Relaxed structures from a DFT study of a regular Si-O bond near the interface of amorphous SiO2 on amorphous InGaZnO4 (model 2)

They can include metastable forms and reference structures, such as a clean host or a free molecule. Learned potentials proposed many of the starting structures, and made any amorphous part.

A reaction's end (Ga20H2In20O150Si35Zn20), relaxed in r2SCAN:
247
Lattice="11 0 0 0 11 0 0 0 26.7144" pbc="T T T"
O 6.968 1.377 0.075
In 8.348 5.722 0.07
In 0 9.008 0.077
O 3.51 9.036 0.141
Zn 9.007 1.106 0.193
O 7.222 3.884 0.494
Zn 10.655 3.473 0.618
O 6.687 6.872 0.753
Zn 5.87 0.131 0.939
O 6.778 9.443 0.921
H 2.848 4.344 0.963
O 9.744 10.521 0.992
Ga 2.533 10.533 1.088
H 3.5 4.061 1.2
Zn 2.659 7.54 1.231
O 9.759 7.792 1.322
O 9.455 2.354 1.745
O 4.218 0.043 1.788
O 3.957 6.258 1.794
O 1.452 9.173 1.802
Zn 2.225 2.613 1.857
O 1.607 0.861 2.136
O 0.869 4.114 2.051
O 9.012 5.308 2.081
Zn 10.711 6.478 2.331
In 8.503 9.219 2.266
Zn 10.53 0.745 2.443
In 7.865 3.425 2.577
In 5.733 6.709 2.636
O 1.48 6.845 2.946
O 3.264 3.289 3.331
O 6.546 2.024 3.382
In 2.842 5.318 3.357
O 7.48 7.651 3.48
Ga 4.548 10.275 3.465
O 8.913 10.827 3.537
Ga 1.617 8.604 3.636
O 6.722 5.077 3.662
O 3.522 8.77 3.74
Ga 8.481 5.967 3.838
O 6.345 10.194 3.773
In 0.056 3.652 3.897
Zn 4.788 2.408 4.104
O 0.143 1.655 4.233
Zn 1.906 0.863 4.281
Ga 7.337 0.682 4.429
O 9.102 4.055 4.406
O 10.075 6.683 4.413
O 3.842 0.622 4.508
O 4.443 6.294 4.487
O 0.899 10.03 4.611
Zn 10.066 0.106 5.146
Zn 6.88 8.702 5.134
O 1.504 4.703 5.169
Ga 5.74 5.166 5.368
Ga 3.701 7.765 5.505
O 8.611 1.356 5.647
O 1.774 7.798 5.552
O 4.589 3.669 5.693
O 5.036 9.034 6
O 8.308 9.587 6.109
O 6.157 0.989 6.234
Ga 2.759 3.629 6.152
In 0.224 6.367 6.153
O 6.647 6.755 6.152
O 2.34 1.818 6.285
In 9.006 3.255 6.429
O 7.049 4.249 6.434
In 4.297 0.079 6.526
Ga 1.073 9.499 6.461
O 10.969 10.986 6.927
O 9.547 5.323 7.137
O 3.953 6.714 7.071
Zn 7.839 0.407 7.293
Zn 6.113 2.717 7.266
Ga 7.737 5.816 7.346
O 2.679 9.888 7.263
Ga 0.872 1.496 7.421
O 10.867 3.029 7.417
O 10.856 8.335 7.449
Zn 5.567 7.757 7.521
Ga 9.039 8.862 7.594
O 2.775 4.125 7.918
O 8.019 2.281 8.14
O 1.051 6.117 8.212
Ga 2.951 5.961 8.384
O 8.2 7.422 8.376
O 4.406 0.631 8.594
Zn 10.994 4.513 8.673
O 8.357 10.149 8.795
Zn 3.324 2.513 8.875
O 5.387 3.08 9.014
O 1.651 1.439 9.091
O 7.175 5.267 9.086
O 5.407 8.753 9.076
Ga 0.649 7.831 9.241
In 3.525 9.724 9.18
O 2.56 7.767 9.571
Ga 8.587 2.714 9.815
O 4.144 5.761 9.83
Ga 8.703 6.189 9.834
Ga 5.637 4.66 9.93
O 0.488 9.592 10.035
Zn 9.821 10.593 10.028
O 9.949 1.525 10.172
O 9.483 4.399 10.15
O 10.316 7.086 10.255
In 7.028 8.968 10.311
In 5.267 1.354 10.432
Ga 0.683 2.005 10.523
O 1.037 3.824 10.833
O 3.669 2.637 10.854
O 7.342 2.172 11.103
Ga 3.684 7.098 11.143
O 3.485 10.601 11.067
O 7.868 7.142 11.191
O 6.09 10.642 11.324
O 8.726 9.757 11.532
Ga 2.735 3.928 11.66
In 1.56 10.122 11.743
O 5.884 4.752 11.762
Zn 10.578 4.696 11.905
O 5.289 7.877 11.881
O 0.902 1.108 12.099
O 2.969 5.697 12.247
In 9.652 7.963 12.258
O 2.696 8.279 12.296
In 7.637 0.42 12.443
Zn 6.916 3.404 12.673
In 6.677 6.428 12.776
In 4.393 9.661 12.767
O 10.768 6.313 12.863
Zn 1.458 7.05 13.18
O 0.296 9.078 13.307
O 2.599 3.42 13.43
O 6.185 1.845 13.486
O 8.086 4.76 13.502
O 10.347 3.484 13.593
O 9.016 0.771 13.831
O 8.152 7.602 13.834
O 2.44 10.506 13.803
In 0.949 2.113 13.884
O 5.616 10.479 14.201
In 3.469 5.081 14.265
O 5.285 6.216 14.424
Si 1.139 9.865 14.488
Si 9.178 4.124 14.551
Si 5.619 0.999 14.759
O 0.172 0.077 15.009
Si 9.529 0.022 15.135
O 2.173 6.506 15.082
O 4.158 1.534 15.226
O 8.919 9.553 15.315
O 8.29 3.06 15.401
Si 8.169 8.138 15.358
O 4.035 8.239 15.623
O 1.635 2.47 15.733
O 9.855 5.044 15.725
Si 5.303 7.231 15.724
O 6.614 8.127 15.839
O 1.443 8.921 15.757
O 6.606 1.177 16.049
Si 3.161 2.405 16.132
Si 2.526 7.77 16.054
O 3.874 3.978 16.154
O 9.202 0.834 16.484
Si 7.993 1.899 16.478
O 8.943 7.3 16.485
Si 9.401 5.868 17.048
O 5.075 6.217 16.968
Si 4.631 4.739 17.432
O 2.546 7.505 17.633
O 3.171 1.926 17.663
O 8.178 5.137 17.817
O 5.897 3.888 17.877
O 7.999 2.484 17.981
O 10.546 6.134 18.159
O 0.754 0.744 18.406
Si 7.402 3.889 18.481
O 3.598 4.82 18.643
Si 2.021 1.74 18.778
O 1.393 3.155 19.241
Si 2.565 7.895 19.203
O 9.885 9.728 19.256
O 2.976 9.432 19.467
Si 10.855 0.021 19.563
Si 10.847 6.512 19.713
O 1.117 7.501 19.776
O 2.896 1.058 19.964
O 3.631 7.016 20.024
O 7.427 3.958 20.088
Si 3.773 5.421 20.148
O 9.896 1.097 20.327
O 9.684 7.385 20.444
O 0.114 5.109 20.498
Si 2.556 10.588 20.535
Si 1.244 3.951 20.645
Si 9.294 8.951 20.602
O 0.958 10.504 20.648
O 5.238 5.196 20.707
O 2.637 4.699 21.031
O 7.702 8.992 20.957
Si 6.513 4.456 21.332
Si 9.356 0.562 21.771
O 0.955 2.816 21.757
O 9.809 9.956 21.829
O 7.734 0.482 21.865
O 3.205 10.458 21.979
O 5.958 3.192 22.163
O 7.301 5.504 22.243
Si 7.234 9.95 22.213
O 5.645 9.763 22.307
O 9.971 1.518 22.914
Si 4.432 10.565 23
Si 0.41 2.238 23.156
O 4.984 1.043 23.304
O 9.561 4.941 23.401
O 8.82 7.377 23.386
Si 5.387 2.578 23.524
Si 8.224 5.866 23.517
O 7.839 9.701 23.708
O 1.31 1.164 23.985
O 4.003 3.288 24.045
O 0.451 3.468 24.191
O 0.868 6.018 24.256
Si 8.863 8.641 24.399
O 3.921 9.942 24.391
Si 10.738 4.872 24.483
O 6.531 2.79 24.668
O 3.164 7.4 24.739
O 7.496 5.627 24.91
O 10.299 9.149 24.859
Si 2.044 6.369 25.315
Si 3.985 8.662 25.363
O 5.559 8.28 25.462
Si 1.192 1.25 25.617
Si 3.47 3.463 25.56
O 2.808 4.942 25.673
O 8.145 8.158 25.804
O 10.197 4.876 26.036
O 2.374 2.349 26.122
O 10.776 1.813 26.181
O 1.529 10.796 26.244
Si 6.388 2.847 26.287
O 4.775 3.109 26.522
O 1.332 7.075 26.588
Si 6.718 8.216 26.556

A reaction's end (Ga20H2In20O150Si35Zn20), relaxed in r2SCAN:
247
Lattice="11 0 0 0 11 0 0 0 26.7144" pbc="T T T"
O 3.424 9.125 0.042
O 6.872 1.341 0.236
In 8.453 5.709 0.157
Zn 8.821 0.922 0.259
H 1.199 2.903 0.264
In 10.97 8.784 0.292
O 7.384 3.836 0.483
O 6.796 6.906 0.722
Zn 10.767 3.489 0.792
Zn 5.713 0.078 0.931
O 6.706 9.431 0.948
Ga 2.379 10.541 0.94
O 9.679 10.323 1.103
Zn 2.703 7.581 1.245
O 9.674 7.53 1.286
Zn 2.094 2.642 1.595
O 9.51 2.262 1.653
O 3.962 6.232 1.697
O 4.072 0.007 1.764
O 1.461 9.153 1.818
O 1.509 0.827 2.021
O 8.95 5.201 2.169
In 8.399 9.148 2.342
Zn 10.479 0.677 2.434
O 0.733 4.436 2.358
Zn 10.761 6.277 2.409
In 7.916 3.335 2.579
In 5.736 6.619 2.58
O 3.281 3.272 2.911
O 1.514 6.901 2.97
In 2.785 5.261 3.227
O 6.534 2.009 3.39
Ga 4.492 10.273 3.437
O 7.446 7.603 3.505
O 8.861 10.805 3.577
O 6.696 5.036 3.684
Ga 1.619 8.604 3.667
O 3.509 8.763 3.753
O 6.289 10.175 3.78
Zn 4.7 2.431 3.908
Ga 8.452 5.894 3.888
Zn 1.887 0.791 4.096
In 0.068 3.631 4.118
O 0.158 1.614 4.218
O 4.399 6.269 4.429
O 10.06 6.608 4.446
O 3.788 0.65 4.454
Ga 7.276 0.664 4.463
O 9.06 3.974 4.467
O 0.877 10.022 4.612
Zn 10.046 0.121 5.156
O 1.558 4.693 5.233
Zn 6.8 8.677 5.161
Ga 5.684 5.142 5.35
O 4.506 3.649 5.515
Ga 3.689 7.72 5.484
O 1.759 7.81 5.599
O 8.568 1.321 5.684
O 4.971 9.029 6.028
O 8.238 9.547 6.146
Ga 2.782 3.629 6.219
In 0.222 6.369 6.184
O 6.606 6.73 6.161
O 6.11 0.959 6.261
O 2.4 1.807 6.379
In 4.195 0.143 6.513
In 8.937 3.223 6.479
O 6.956 4.221 6.48
Ga 1.055 9.497 6.476
O 10.951 10.985 6.931
O 3.942 6.667 7.06
O 9.499 5.297 7.16
Zn 7.797 0.348 7.308
Zn 6.108 2.654 7.326
O 2.633 9.927 7.307
Ga 0.878 1.478 7.438
O 10.871 3.019 7.362
Ga 7.678 5.79 7.372
Zn 5.522 7.757 7.53
O 10.831 8.329 7.475
Ga 9.005 8.827 7.615
O 2.825 4.125 7.974
O 8.005 2.241 8.182
O 1.036 6.096 8.225
Ga 2.947 5.969 8.415
O 8.169 7.39 8.398
O 4.405 0.625 8.62
Zn 10.937 4.504 8.635
O 8.347 10.119 8.828
Zn 3.309 2.49 8.924
O 1.621 1.443 9.126
O 5.381 3.062 9.059
O 7.172 5.229 9.128
O 5.394 8.72 9.115
In 3.529 9.721 9.193
Ga 0.639 7.823 9.262
O 2.551 7.752 9.576
Ga 8.579 2.704 9.851
O 4.154 5.773 9.861
Ga 8.693 6.174 9.852
Ga 5.626 4.646 9.972
Zn 9.819 10.581 10.046
O 0.481 9.573 10.084
O 9.941 1.515 10.213
O 9.497 4.383 10.155
O 10.307 7.071 10.271
In 7.019 8.953 10.347
In 5.257 1.333 10.468
Ga 0.673 2.005 10.57
O 3.67 2.626 10.903
O 1.054 3.81 10.899
O 7.338 2.17 11.139
O 3.496 10.593 11.091
Ga 3.695 7.096 11.177
O 7.871 7.131 11.219
O 6.1 10.634 11.371
O 8.733 9.751 11.565
Ga 2.75 3.923 11.715
O 5.875 4.75 11.807
In 1.571 10.116 11.78
Zn 10.602 4.713 11.911
O 5.3 7.877 11.927
O 0.912 1.098 12.139
O 2.983 5.7 12.291
In 9.661 7.96 12.276
O 2.709 8.281 12.316
In 7.661 0.425 12.471
Zn 6.921 3.406 12.706
In 6.686 6.428 12.815
In 4.412 9.67 12.803
O 10.785 6.322 12.883
Zn 1.466 7.073 13.235
O 0.325 9.053 13.373
O 6.216 1.839 13.526
O 2.629 3.427 13.491
O 8.11 4.772 13.504
O 10.371 3.492 13.601
O 9.056 0.808 13.843
O 2.465 10.5 13.838
In 0.966 2.123 13.913
O 8.159 7.62 13.862
In 3.483 5.106 14.311
O 5.63 10.481 14.259
O 5.313 6.217 14.489
Si 1.167 9.864 14.54
Si 9.206 4.142 14.552
Si 5.649 1.005 14.806
O 0.189 0.074 15.043
O 2.202 6.54 15.142
Si 9.545 0.055 15.154
O 4.189 1.554 15.264
O 8.876 9.612 15.325
O 8.313 3.09 15.411
Si 8.204 8.161 15.383
O 9.903 5.065 15.712
O 4.082 8.248 15.699
O 1.65 2.457 15.769
Si 5.335 7.222 15.795
O 1.495 8.952 15.829
O 6.673 8.078 15.93
O 6.639 1.208 16.095
Si 2.568 7.791 16.13
Si 3.18 2.418 16.16
O 3.872 3.997 16.204
O 9.236 0.876 16.505
Si 8.027 1.943 16.505
O 9.085 7.366 16.466
Si 9.455 5.907 17.024
O 5.063 6.219 17.041
Si 4.641 4.73 17.49
O 3.203 1.952 17.695
O 8.162 5.227 17.722
O 2.587 7.52 17.713
O 5.933 3.897 17.894
O 8.064 2.568 17.996
O 10.571 6.097 18.182
O 0.81 0.697 18.333
Si 7.449 3.982 18.457
O 3.656 4.754 18.743
Si 2.037 1.715 18.779
O 9.899 9.68 19.147
O 1.369 3.093 19.3
Si 2.604 7.837 19.303
Si 10.856 10.988 19.45
O 3.004 9.364 19.635
Si 10.858 6.468 19.741
O 1.147 7.428 19.845
O 2.9 1.013 19.958
O 9.852 1.094 20.107
O 7.525 4.171 20.051
O 3.664 6.934 20.11
Si 3.799 5.337 20.26
O 9.688 7.382 20.427
O 0.095 5.064 20.535
Si 9.254 8.944 20.489
O 0.905 10.5 20.601
Si 2.51 10.583 20.59
Si 1.215 3.889 20.706
O 7.638 8.953 20.78
O 5.234 5.088 20.902
O 2.616 4.625 21.093
Si 6.665 4.53 21.379
O 7.585 0.489 21.531
Si 9.199 0.629 21.52
O 9.683 10.028 21.69
O 0.899 2.773 21.838
Si 7.107 9.978 21.952
O 5.515 9.89 22.079
O 3.071 10.588 22.084
O 6.398 3.165 22.194
O 7.418 5.632 22.279
O 9.674 1.663 22.655
Si 4.414 10.699 22.954
Si 0.172 2.095 23.121
O 4.978 1.187 23.247
O 8.993 7.484 23.42
Si 5.646 2.642 23.509
O 9.649 4.966 23.468
O 7.686 9.737 23.466
Si 8.363 5.965 23.558
O 0.806 0.716 23.739
O 4.468 3.682 23.962
O 0.341 3.204 24.295
O 0.986 5.784 24.314
Si 8.771 8.844 24.256
O 4.054 9.996 24.355
Si 10.789 4.707 24.57
O 10.213 9.551 24.635
O 6.722 2.64 24.733
O 3.12 7.46 24.68
Si 0.018 0.002 25.004
O 7.642 5.814 24.965
H 1.947 2.384 25.163
Si 2.12 6.341 25.332
Si 3.984 8.698 25.305
Si 3.777 3.639 25.435
O 9.964 1.068 25.51
O 2.834 2.313 25.54
O 5.527 8.232 25.493
O 8.147 8.489 25.723
O 3.007 5.024 25.758
O 10.244 4.776 26.11
O 1.099 10.417 26.102
Si 6.485 2.818 26.334
O 4.924 3.258 26.535
Si 6.746 8.253 26.529
O 1.356 7.053 26.578

A reaction's end (Ga20H2In20O150Si35Zn20), relaxed in HSE06:
247
Lattice="11 0 0 0 11 0 0 0 26.7144" pbc="T T T"
In 8.347 5.712 0.06
O 3.517 9.07 0.096
In 10.989 9.057 0.081
Zn 9.004 1.167 0.232
O 6.958 1.438 0.179
O 7.23 3.922 0.533
Zn 10.703 3.529 0.635
O 6.716 6.881 0.742
Zn 5.847 0.1 0.907
O 6.808 9.451 0.898
O 9.744 10.568 0.992
Ga 2.542 10.542 1.12
Zn 2.674 7.586 1.221
O 9.77 7.874 1.349
O 3.973 6.284 1.719
O 4.225 0.003 1.83
O 9.501 2.413 1.772
Zn 2.325 2.591 1.751
O 1.468 9.185 1.813
O 0.98 4.091 2.044
O 9.052 5.345 2.068
O 1.632 0.872 2.168
In 8.498 9.254 2.271
Zn 10.556 0.762 2.444
Zn 10.711 6.563 2.352
In 7.894 3.442 2.601
In 5.737 6.671 2.603
O 1.498 6.85 2.946
O 3.513 3.367 2.984
In 2.857 5.287 3.21
O 6.602 2.046 3.415
O 7.466 7.658 3.455
Ga 4.56 10.277 3.507
O 8.926 10.833 3.542
Ga 1.638 8.603 3.645
O 6.757 5.089 3.65
In 0.08 3.638 3.846
Ga 8.492 5.998 3.813
O 3.53 8.774 3.75
O 6.358 10.208 3.792
Zn 4.799 2.421 4.038
O 0.153 1.661 4.238
Zn 1.909 0.84 4.283
Ga 7.359 0.684 4.432
O 9.148 4.071 4.388
O 4.444 6.281 4.43
O 10.071 6.716 4.418
O 3.857 0.643 4.529
O 0.918 10.022 4.623
O 1.541 4.673 5.095
Zn 6.885 8.697 5.129
Zn 10.082 0.116 5.152
Ga 5.735 5.162 5.337
Ga 3.713 7.735 5.473
O 4.559 3.684 5.602
O 1.782 7.798 5.555
O 8.618 1.353 5.657
O 5.028 9.027 5.988
Ga 2.766 3.652 6.149
In 0.244 6.368 6.119
O 6.636 6.736 6.144
O 8.311 9.578 6.115
O 6.165 0.978 6.272
O 2.338 1.847 6.282
In 9.008 3.256 6.397
O 7.043 4.236 6.414
In 4.312 0.077 6.539
Ga 1.093 9.505 6.471
O 10.997 10.997 6.924
O 3.949 6.704 7.049
O 9.544 5.325 7.097
Zn 7.854 0.397 7.297
Zn 6.154 2.705 7.287
Ga 7.732 5.804 7.329
O 2.693 9.901 7.279
Ga 0.877 1.52 7.413
O 10.853 3.036 7.392
Zn 5.55 7.755 7.508
O 10.867 8.348 7.452
Ga 9.046 8.848 7.589
O 2.805 4.143 7.907
O 8.044 2.289 8.142
O 1.043 6.114 8.177
Ga 2.947 5.978 8.378
O 8.209 7.404 8.35
O 4.399 0.631 8.609
Zn 10.921 4.547 8.611
O 8.365 10.127 8.796
Zn 3.317 2.53 8.888
O 5.397 3.085 9.019
O 1.633 1.485 9.092
O 7.169 5.276 9.072
O 5.413 8.753 9.072
Ga 0.639 7.833 9.235
In 3.537 9.715 9.186
O 2.548 7.754 9.557
Ga 8.595 2.711 9.82
O 4.149 5.775 9.823
Ga 8.684 6.203 9.828
Ga 5.637 4.672 9.926
Zn 9.815 10.586 10.039
O 9.477 4.404 10.139
O 0.48 9.584 10.055
O 9.946 1.52 10.199
O 10.298 7.095 10.241
In 7.024 8.986 10.303
In 5.279 1.367 10.415
Ga 0.677 1.999 10.545
O 3.697 2.649 10.864
O 1.034 3.794 10.913
O 7.348 2.17 11.11
O 3.462 10.564 11.069
Ga 3.67 7.081 11.151
O 7.848 7.156 11.186
O 6.084 10.656 11.3
O 8.703 9.752 11.536
Ga 2.735 3.9 11.697
O 5.918 4.765 11.752
In 1.547 10.108 11.753
Zn 10.564 4.68 11.925
O 5.264 7.871 11.895
O 0.909 1.098 12.12
O 2.981 5.673 12.258
In 9.63 7.962 12.255
O 2.673 8.258 12.287
In 7.614 0.416 12.441
Zn 6.908 3.402 12.685
O 10.744 6.319 12.841
In 6.664 6.437 12.777
In 4.365 9.644 12.759
Zn 1.435 7.044 13.185
O 0.281 9.065 13.306
O 6.188 1.833 13.497
O 2.614 3.415 13.469
O 10.33 3.454 13.625
O 8.068 4.726 13.569
O 8.14 7.585 13.841
O 2.421 10.478 13.805
O 8.942 0.671 13.883
In 0.953 2.115 13.896
O 5.57 10.477 14.179
In 3.464 5.09 14.278
O 5.274 6.219 14.427
Si 1.117 9.851 14.489
Si 9.166 4.079 14.596
Si 5.606 0.983 14.756
O 0.149 0.059 15.011
O 2.162 6.503 15.075
O 4.161 1.545 15.235
Si 9.512 10.952 15.171
Si 8.154 8.088 15.376
O 8.987 9.454 15.381
O 8.308 3.002 15.456
O 4.018 8.228 15.627
O 1.64 2.453 15.74
Si 5.293 7.235 15.723
O 9.856 4.989 15.769
O 6.59 8.151 15.817
O 1.426 8.907 15.756
O 6.59 1.126 16.049
Si 2.511 7.762 16.049
Si 3.166 2.416 16.136
O 3.871 3.991 16.163
O 9.171 0.754 16.521
Si 7.973 1.829 16.506
O 8.825 7.185 16.514
O 5.089 6.22 16.967
Si 9.395 5.805 17.093
Si 4.653 4.74 17.432
O 2.535 7.484 17.622
O 3.181 1.959 17.671
O 5.925 3.889 17.845
O 8.26 5.023 17.936
O 7.947 2.387 18.019
O 10.557 6.164 18.158
O 0.764 0.788 18.401
Si 7.393 3.805 18.526
O 3.651 4.822 18.666
Si 2.034 1.77 18.783
Si 2.578 7.902 19.181
O 9.884 9.777 19.24
O 1.417 3.178 19.274
O 2.99 9.441 19.411
Si 10.871 0.051 19.548
Si 10.862 6.537 19.71
O 1.14 7.512 19.776
O 2.909 1.063 19.952
O 3.657 7.043 20.001
O 7.337 3.843 20.132
Si 3.801 5.454 20.157
O 9.948 1.132 20.343
O 9.706 7.428 20.427
O 0.129 5.137 20.499
Si 2.571 10.584 20.488
Si 9.315 8.991 20.584
O 0.976 10.495 20.604
Si 1.268 3.99 20.664
O 5.253 5.246 20.752
O 7.727 9.052 20.941
O 2.653 4.751 21.036
Si 6.487 4.441 21.375
Si 9.422 0.586 21.784
O 1.004 2.874 21.799
O 9.844 9.976 21.818
O 7.804 0.534 21.891
O 3.214 10.431 21.93
O 7.357 5.467 22.229
Si 7.278 10.007 22.202
O 5.867 3.251 22.267
O 5.687 9.879 22.265
O 10.063 1.51 22.934
Si 4.425 10.585 22.957
Si 0.473 2.272 23.191
O 4.856 1.093 23.321
O 9.61 4.975 23.406
O 8.82 7.387 23.372
Si 8.254 5.868 23.508
Si 5.291 2.612 23.61
O 7.857 9.712 23.695
O 1.391 1.237 24.049
O 3.942 3.341 24.187
O 0.465 3.489 24.234
O 0.92 6.013 24.285
O 3.936 9.867 24.306
Si 8.875 8.647 24.386
Si 10.764 4.898 24.505
O 6.432 2.769 24.761
O 3.208 7.348 24.769
O 7.526 5.613 24.894
O 10.303 9.156 24.859
Si 4.006 8.639 25.345
Si 2.046 6.393 25.38
O 5.583 8.291 25.462
H 4.439 0.372 25.681
Si 1.202 1.303 25.674
Si 3.458 3.549 25.713
O 8.161 8.152 25.785
O 2.765 4.99 25.894
O 10.21 4.918 26.047
H 4.385 0.936 26.168
O 10.781 1.857 26.201
O 2.361 2.415 26.268
O 1.541 10.85 26.282
Si 6.349 2.885 26.38
Si 6.746 8.22 26.548
O 1.312 7.171 26.584
O 4.753 3.217 26.669

A reaction's end (Ga20H2In20O150Si35Zn20), relaxed in HSE06:
247
Lattice="11 0 0 0 11 0 0 0 26.7144" pbc="T T T"
In 8.53 5.795 0.112
O 3.505 9.147 0.111
Zn 8.97 1.064 0.23
O 6.928 1.413 0.202
O 7.588 3.842 0.451
Zn 10.784 3.362 0.58
O 6.729 6.818 0.706
Zn 5.79 0.091 0.908
O 6.66 9.376 0.913
O 9.671 10.422 0.984
Ga 2.434 10.519 0.993
Zn 2.642 7.602 1.218
O 9.674 7.655 1.171
O 1.538 0.986 1.683
O 9.575 2.307 1.747
O 4.142 0.061 1.794
Zn 2.386 2.656 1.76
O 3.945 6.305 1.754
O 1.435 9.198 1.857
O 0.953 4.134 2.077
O 9.081 5.294 2.143
In 8.44 9.175 2.213
Zn 10.64 0.667 2.337
Zn 10.727 6.485 2.343
In 7.993 3.398 2.581
In 5.75 6.627 2.581
O 1.484 6.864 2.949
O 3.504 3.367 3.082
In 2.836 5.299 3.245
O 6.651 2.044 3.407
O 7.471 7.636 3.436
Ga 4.528 10.3 3.449
O 8.931 10.74 3.524
O 6.776 5.064 3.659
Ga 1.66 8.615 3.653
In 0.109 3.575 3.849
Ga 8.5 5.965 3.848
O 3.547 8.78 3.776
O 6.328 10.21 3.772
O 0.254 1.571 4.107
Zn 4.852 2.42 4.063
Ga 7.406 0.648 4.39
O 9.188 4.012 4.412
O 4.455 6.263 4.444
O 10.063 6.719 4.435
O 3.879 0.638 4.557
Zn 1.954 0.858 4.558
O 0.962 10.026 4.662
Zn 10.124 0.079 5.097
O 1.542 4.661 5.12
Zn 6.897 8.691 5.106
Ga 5.756 5.147 5.342
Ga 3.734 7.72 5.484
O 8.673 1.321 5.622
O 4.59 3.664 5.649
O 1.799 7.782 5.567
O 5.071 8.989 6.008
In 0.255 6.355 6.12
O 6.661 6.714 6.142
O 8.31 9.557 6.123
Ga 2.787 3.665 6.17
O 6.21 0.971 6.266
O 2.307 1.869 6.312
In 9.016 3.224 6.41
O 7.069 4.217 6.42
Ga 1.116 9.486 6.503
In 4.413 10.999 6.555
O 0.019 10.996 6.917
O 9.564 5.311 7.1
O 3.964 6.694 7.068
Zn 7.895 0.377 7.274
Zn 6.158 2.694 7.29
Ga 7.754 5.785 7.333
O 2.728 9.894 7.285
O 10.846 3.019 7.43
Ga 0.868 1.509 7.474
Zn 5.582 7.721 7.527
O 10.881 8.345 7.471
Ga 9.055 8.831 7.595
O 2.814 4.139 7.93
O 8.055 2.261 8.144
O 1.053 6.112 8.192
Ga 2.956 5.977 8.4
O 8.22 7.387 8.354
O 4.43 0.616 8.614
Zn 10.92 4.553 8.618
O 8.386 10.114 8.803
Zn 3.334 2.528 8.909
O 5.406 3.08 9.025
O 1.658 1.472 9.129
O 7.176 5.264 9.078
O 5.432 8.746 9.077
In 3.554 9.707 9.204
Ga 0.647 7.823 9.255
O 2.557 7.749 9.578
Ga 8.612 2.699 9.822
O 4.152 5.768 9.849
Ga 8.685 6.195 9.842
Ga 5.644 4.667 9.937
O 9.487 4.398 10.147
O 0.49 9.575 10.076
Zn 9.826 10.579 10.053
O 9.969 1.514 10.2
O 10.302 7.085 10.256
In 7.037 8.99 10.313
In 5.301 1.366 10.421
Ga 0.693 1.999 10.577
O 3.72 2.648 10.885
O 1.056 3.79 10.94
O 7.364 2.165 11.114
O 3.47 10.555 11.086
Ga 3.671 7.074 11.181
O 7.85 7.156 11.193
O 6.096 10.654 11.312
O 8.715 9.752 11.552
Ga 2.758 3.896 11.727
O 5.932 4.763 11.76
In 1.555 10.102 11.774
Zn 10.585 4.687 11.934
O 5.265 7.871 11.915
O 0.919 1.093 12.147
O 2.992 5.669 12.293
In 9.635 7.958 12.265
O 2.677 8.254 12.314
In 7.62 0.415 12.459
Zn 6.928 3.404 12.689
In 6.662 6.437 12.79
In 4.371 9.644 12.783
O 10.756 6.324 12.858
Zn 1.436 7.059 13.236
O 0.292 9.058 13.336
O 6.196 1.842 13.506
O 2.624 3.413 13.499
O 10.35 3.465 13.636
O 8.086 4.739 13.561
O 8.133 7.6 13.842
O 2.434 10.474 13.827
O 8.966 0.712 13.878
In 0.963 2.118 13.922
O 5.586 10.489 14.192
In 3.451 5.094 14.323
O 5.271 6.22 14.449
Si 1.127 9.854 14.514
Si 9.182 4.099 14.596
Si 5.62 0.997 14.771
O 0.155 0.065 15.02
O 2.166 6.516 15.14
Si 9.517 10.982 15.17
O 4.177 1.554 15.261
Si 8.151 8.113 15.374
O 8.953 9.497 15.363
O 8.317 3.03 15.457
Si 5.29 7.237 15.743
O 4.023 8.242 15.652
O 1.65 2.438 15.77
O 9.872 5.018 15.761
O 6.593 8.144 15.837
O 1.432 8.923 15.791
O 6.611 1.145 16.058
Si 2.521 7.786 16.105
Si 3.174 2.404 16.175
O 3.855 3.991 16.207
O 9.189 0.786 16.522
Si 7.989 1.86 16.512
O 8.865 7.231 16.499
O 5.068 6.228 16.989
Si 9.407 5.841 17.078
Si 4.649 4.747 17.463
O 3.193 1.924 17.705
O 2.559 7.559 17.688
O 5.932 3.9 17.843
O 8.248 5.072 17.897
O 7.968 2.43 18.02
O 10.554 6.191 18.159
O 0.773 0.756 18.389
Si 7.405 3.849 18.512
O 3.675 4.82 18.718
Si 2.025 1.75 18.802
O 1.402 3.175 19.245
O 9.85 9.757 19.19
Si 2.558 7.924 19.265
Si 10.823 0.043 19.508
O 2.97 9.448 19.581
Si 10.831 6.563 19.718
O 1.097 7.548 19.805
O 2.857 1.067 20.015
O 7.36 3.927 20.114
O 3.603 7.022 20.079
O 9.845 1.15 20.194
Si 3.794 5.438 20.217
O 9.652 7.447 20.419
O 0.121 5.154 20.482
Si 9.219 9.009 20.531
Si 1.232 3.976 20.643
O 0.882 10.528 20.632
Si 2.482 10.613 20.606
O 5.255 5.283 20.824
O 7.611 9.043 20.835
O 2.637 4.691 21.056
Si 6.539 4.503 21.386
Si 9.215 0.67 21.613
O 7.602 0.564 21.658
O 0.883 2.844 21.739
O 9.672 10.068 21.737
Si 7.119 10.044 22.047
O 5.522 9.989 22.148
O 3.051 10.52 22.096
O 5.968 3.306 22.283
O 7.45 5.475 22.257
O 9.719 1.714 22.731
Si 4.371 10.751 22.977
Si 0.229 2.21 23.067
O 4.768 1.281 23.243
O 8.75 7.47 23.31
O 9.766 5.11 23.423
Si 8.355 5.913 23.521
Si 5.364 2.714 23.63
O 7.676 9.775 23.554
O 0.894 0.892 23.748
O 0.421 3.339 24.196
O 4.128 3.566 24.284
O 1.142 5.832 24.29
Si 8.703 8.751 24.291
Si 10.892 4.821 24.522
O 2.951 7.83 24.522
O 4.125 10.179 24.461
O 6.548 2.712 24.747
O 10.116 9.282 24.771
O 7.693 5.641 24.941
Si 2.161 6.615 25.252
Si 3.954 8.828 25.312
Si 0.913 0.807 25.381
O 5.418 8.159 25.472
H 2.263 1.405 25.582
O 3.387 5.633 25.739
O 7.997 8.282 25.696
Si 3.836 4.099 25.785
H 2.274 2.554 26.006
O 10.697 1.622 26.076
O 10.358 4.842 26.066
O 1.281 10.4 26.085
Si 6.545 2.924 26.358
O 2.534 3.369 26.507
O 1.331 7.215 26.504
Si 6.628 8.165 26.519
O 5.073 3.569 26.703
In 10.864 8.917 26.669
